Relaxed structures: I-42d MgGeP2(001) on P63/mmc WSe2(0001)

3 cells of MgGeP2(001) on 10 of WSe2(0001), with [010] along [1-100]; the film is strained by −0.5% and −4.3% in the plane and +3.4% along its normal. The learned potential PET-MAD placed the film on the substrate, for up to three pairs of terminations. DFT then relaxed up to 6 Å on each side of the interface, with the rest of the substrate held and the rest of the film rigid, and the same atoms of each slab alone.

The interface (21 Ge, 21 Mg, 42 P, 80 Se and 40 W atoms), relaxed in r2SCAN+rVV10:
204
Lattice="0 5.7146 0 -16.4966 0 0 0 0 57.6" pbc="T T F"
Se -14.841 0.946 6.67
Se -11.541 0.946 6.67
Se -8.242 0.946 6.67
Se -4.942 0.946 6.67
Se -1.643 0.946 6.67
Se -16.49 3.803 6.67
Se -13.191 3.803 6.67
Se -9.892 3.803 6.67
Se -6.592 3.803 6.67
Se -3.293 3.803 6.67
W -16.493 1.898 8.333
W -13.194 1.898 8.333
W -9.894 1.898 8.333
W -6.595 1.898 8.333
W -3.296 1.898 8.333
W -14.843 4.755 8.333
W -11.544 4.755 8.333
W -8.245 4.755 8.333
W -4.945 4.755 8.333
W -1.646 4.755 8.333
Se -14.843 0.945 9.994
Se -11.544 0.945 9.994
Se -8.245 0.945 9.994
Se -4.945 0.945 9.994
Se -1.646 0.945 9.994
Se -16.493 3.803 9.994
Se -13.193 3.803 9.994
Se -9.894 3.803 9.994
Se -6.595 3.803 9.994
Se -3.296 3.803 9.994
Se -13.197 1.905 13.31
Se -9.898 1.905 13.31
Se -6.599 1.905 13.31
Se -3.299 1.905 13.31
Se 0 1.905 13.31
Se -14.847 4.762 13.31
Se -11.548 4.762 13.31
Se -8.248 4.762 13.31
Se -4.949 4.762 13.31
Se -1.65 4.762 13.31
W -14.847 0.952 14.976
W -11.548 0.952 14.976
W -8.248 0.952 14.976
W -4.949 0.952 14.976
W -1.65 0.952 14.976
W -13.197 3.81 14.976
W -9.898 3.81 14.976
W -6.599 3.81 14.976
W -3.299 3.81 14.976
W 0 3.81 14.976
Se -13.197 1.905 16.642
Se -9.898 1.905 16.642
Se -6.599 1.905 16.642
Se -3.299 1.905 16.642
Se 0 1.905 16.642
Se -14.847 4.762 16.642
Se -11.548 4.762 16.642
Se -8.248 4.762 16.642
Se -4.949 4.762 16.642
Se -1.65 4.762 16.642
Se -14.847 0.952 19.852
Se -11.548 0.952 19.852
Se -8.248 0.952 19.852
Se -4.949 0.952 19.852
Se -1.65 0.952 19.852
Se -13.197 3.81 19.852
Se -9.898 3.81 19.852
Se -6.599 3.81 19.852
Se -3.299 3.81 19.852
Se 0 3.81 19.852
W -13.197 1.905 21.518
W -9.898 1.905 21.518
W -6.599 1.905 21.518
W -3.299 1.905 21.518
W 0 1.905 21.518
W -14.847 4.762 21.518
W -11.548 4.762 21.518
W -8.248 4.762 21.518
W -4.949 4.762 21.518
W -1.65 4.762 21.518
Se -14.847 0.952 23.184
Se -11.548 0.952 23.184
Se -8.248 0.952 23.184
Se -4.949 0.952 23.184
Se -1.65 0.952 23.184
Se -13.197 3.81 23.184
Se -9.898 3.81 23.184
Se -6.599 3.81 23.184
Se -3.299 3.81 23.184
Se 0 3.81 23.184
Se -16.468 1.934 26.436
Se -13.17 1.923 26.435
Se -9.869 1.937 26.436
Se -3.276 1.935 26.438
Se -14.818 4.796 26.425
Se -11.518 4.796 26.43
Se -8.221 4.803 26.434
Se -4.928 4.799 26.441
Se -1.623 4.8 26.43
Se -6.576 1.931 26.451
W -14.82 0.978 28.107
W -11.517 0.984 28.105
W -8.231 0.983 28.116
W -4.92 0.987 28.117
W -1.623 0.986 28.102
W -16.468 3.847 28.091
W -13.171 3.831 28.084
W -9.866 3.848 28.096
W -6.585 3.842 28.101
W -3.266 3.844 28.096
Se -14.807 4.782 29.749
Se -4.928 4.78 29.746
Se -13.169 1.931 29.782
Se -6.581 1.938 29.791
Se -3.262 1.95 29.768
Se -16.47 1.952 29.766
Se -9.877 1.954 29.766
Se -11.53 4.783 29.755
Se -8.225 4.794 29.783
Se -1.618 4.794 29.774
P -10.361 0.128 32.529
P -15.919 0.121 32.603
P -4.526 0.165 32.61
Mg -6.889 1.238 33.149
Mg -1.703 1.331 33.244
Mg -12.612 1.38 33.185
Ge -15.072 3.737 33.275
Ge -9.56 3.76 33.281
Ge -3.964 3.751 33.431
P -9.065 0.37 34.284
P -14.626 0.316 34.357
P -3.571 0.295 34.585
P -0.397 3.03 34.574
P -11.4 3.079 34.583
P -5.921 3.067 34.557
Mg -7.704 4.377 35.741
Mg -2.077 4.34 35.837
Mg -13.165 4.38 35.766
Ge -15.861 1.537 35.991
Ge -10.358 1.546 35.957
Ge -4.926 1.578 36.032
P -11.778 0.215 37.239
P -6.316 0.206 37.255
P -0.764 0.226 37.285
P -14.456 2.817 37.287
P -8.963 2.813 37.284
P -3.467 2.82 37.306
Mg -15.852 4.391 38.647
Mg -10.353 4.391 38.647
Mg -4.854 4.391 38.647
Ge -13.105 1.534 38.656
Ge -7.606 1.534 38.656
Ge -2.107 1.534 38.656
P -14.329 0.11 40.022
P -8.83 0.11 40.022
P -3.331 0.11 40.022
P -11.876 2.955 40.02
P -6.377 2.955 40.02
P -0.878 2.955 40.02
Mg -15.852 1.533 41.406
Mg -10.354 1.533 41.406
Mg -4.855 1.533 41.406
Ge -13.102 4.387 41.377
Ge -7.604 4.387 41.377
Ge -2.105 4.387 41.377
P -14.473 3.136 42.758
P -8.974 3.136 42.758
P -3.475 3.136 42.758
P -11.736 5.645 42.756
P -6.237 5.645 42.756
P -0.738 5.645 42.756
Mg -13.102 1.534 44.119
Mg -7.603 1.534 44.119
Mg -2.105 1.534 44.119
Ge -15.854 4.391 44.128
Ge -10.355 4.391 44.128
Ge -4.857 4.391 44.128
P -14.577 0.067 45.514
P -9.078 0.067 45.514
P -3.579 0.067 45.514
P -11.591 2.958 45.472
P -6.092 2.958 45.472
P -0.593 2.958 45.472
Ge -15.834 1.548 46.793
Ge -10.335 1.548 46.793
Ge -4.836 1.548 46.793
Mg -13.12 4.283 46.953
Mg -7.622 4.283 46.953
Mg -2.123 4.283 46.953
P -11.671 0.253 48.153
P -6.172 0.253 48.153
P -0.673 0.253 48.153
P -14.623 2.8 48.38
P -9.124 2.8 48.38
P -3.625 2.8 48.38
Ge -13.415 1.081 49.357
Ge -7.916 1.081 49.357
Ge -2.417 1.081 49.357
Mg -15.841 4.648 49.851
Mg -10.342 4.648 49.851
Mg -4.844 4.648 49.851
P -13.696 5.36 50.963
P -8.197 5.36 50.963
P -2.698 5.36 50.963

The strained slab of I-42d MgGeP2(001) alone (21 Ge, 21 Mg and 42 P atoms), relaxed in r2SCAN+rVV10:
84
Lattice="0 5.7146 0 -16.4966 0 0 0 0 32" pbc="T T F"
P -15.698 0.174 6.758
P -10.194 0.176 6.757
P -4.685 0.174 6.759
Mg -12.423 1.224 7.612
Mg -6.916 1.216 7.612
Mg -1.431 1.225 7.61
Ge -15.013 3.783 7.612
Ge -9.514 3.785 7.615
Ge -4.01 3.782 7.619
P -14.581 0.362 8.642
P -9.08 0.365 8.642
P -3.581 0.361 8.652
P -11.398 3.11 8.876
P -5.899 3.108 8.872
P -0.398 3.108 8.874
Mg -13.177 4.384 10.059
Mg -7.678 4.383 10.058
Mg -2.173 4.383 10.062
Ge -15.869 1.577 10.264
Ge -10.37 1.579 10.265
Ge -4.873 1.579 10.267
P -11.777 0.229 11.525
P -6.279 0.229 11.525
P -0.778 0.23 11.527
P -14.453 2.823 11.577
P -8.953 2.824 11.577
P -3.455 2.824 11.577
Ge -13.089 1.55 12.932
Ge -7.59 1.55 12.932
Ge -2.091 1.55 12.932
Mg -15.836 4.407 12.923
Mg -10.337 4.407 12.923
Mg -4.838 4.407 12.923
P -14.313 0.126 14.298
P -8.814 0.126 14.298
P -3.315 0.126 14.298
P -11.86 2.971 14.295
P -6.361 2.971 14.295
P -0.862 2.971 14.295
Mg -15.837 1.549 15.681
Mg -10.338 1.549 15.681
Mg -4.839 1.549 15.681
Ge -13.087 4.403 15.652
Ge -7.588 4.403 15.652
Ge -2.089 4.403 15.652
P -14.457 3.152 17.034
P -8.958 3.152 17.034
P -3.459 3.152 17.034
P -11.72 5.661 17.031
P -6.221 5.661 17.031
P -0.722 5.661 17.031
Mg -13.086 1.549 18.394
Mg -7.588 1.549 18.394
Mg -2.089 1.549 18.394
Ge -15.838 4.407 18.403
Ge -10.34 4.407 18.403
Ge -4.841 4.407 18.403
P -11.575 2.974 19.747
P -6.076 2.974 19.747
P -0.577 2.974 19.747
P -14.561 0.082 19.789
P -9.062 0.082 19.789
P -3.563 0.082 19.789
Ge -15.818 1.564 21.069
Ge -10.319 1.564 21.069
Ge -4.82 1.564 21.069
Mg -13.104 4.299 21.228
Mg -7.606 4.299 21.228
Mg -2.107 4.299 21.228
P -11.655 0.269 22.428
P -6.156 0.269 22.428
P -0.657 0.269 22.428
P -14.607 2.816 22.655
P -9.108 2.816 22.655
P -3.609 2.816 22.655
Ge -13.399 1.097 23.633
Ge -7.9 1.097 23.633
Ge -2.401 1.097 23.633
Mg -15.825 4.664 24.127
Mg -10.327 4.664 24.127
Mg -4.828 4.664 24.127
P -13.68 5.376 25.238
P -8.181 5.376 25.238
P -2.682 5.376 25.238
